Relaxed crystal structures

ZnGaON (P3m1), relaxed in r2SCAN:
{"group": "P3m1", "cell": {"a": 3.202, "c": 5.23}, "sites": [["Ga", "1b", "1/3", "2/3", 0], ["O", "1b", "1/3", "2/3", 0.3682], ["Zn", "1c", "2/3", "1/3", 0.5154], ["N", "1c", "2/3", "1/3", 0.8948]]}

ZnGaON (Pmn21), no spin, relaxed in r2SCAN:
{"group": "Pmn2_1", "cell": {"a": 3.202, "b": 5.572, "c": 5.215}, "sites": [["Ga", "2a", 0, 0.0743, 0], ["N", "2a", 0, 0.0734, 0.3686], ["Zn", "2a", 0, 0.4066, 0.498], ["O", "2a", 0, 0.4042, 0.8882]]}

GaSiCN (P3m1), no spin, relaxed in r2SCAN:
{"group": "P3m1", "cell": {"a": 3.12, "c": 10.263}, "sites": [["Ga", "1b", "1/3", "2/3", 0], ["N", "1b", "1/3", "2/3", 0.1851], ["Ga", "1c", "2/3", "1/3", 0.2577], ["C", "1c", "2/3", "1/3", 0.454], ["Si", "1b", "1/3", "2/3", 0.5095], ["C", "1b", "1/3", "2/3", 0.6979], ["Si", "1c", "2/3", "1/3", 0.7535], ["N", "1c", "2/3", "1/3", 0.9282]]}

GaGeCN (P3m1), relaxed in r2SCAN:
{"group": "P3m1", "cell": {"a": 3.208, "c": 5.252}, "sites": [["Ga", "1b", "1/3", "2/3", 0], ["C", "1b", "1/3", "2/3", 0.3834], ["Ge", "1c", "2/3", "1/3", 0.5004], ["N", "1c", "2/3", "1/3", 0.867]]}

GeC (F-43m), no spin, relaxed in r2SCAN:
{"group": "F-43m", "cell": {"a": 4.575}, "sites": [["Ge", "4a", 0, 0, 0], ["C", "4c", 0.25, 0.25, 0.25]]}
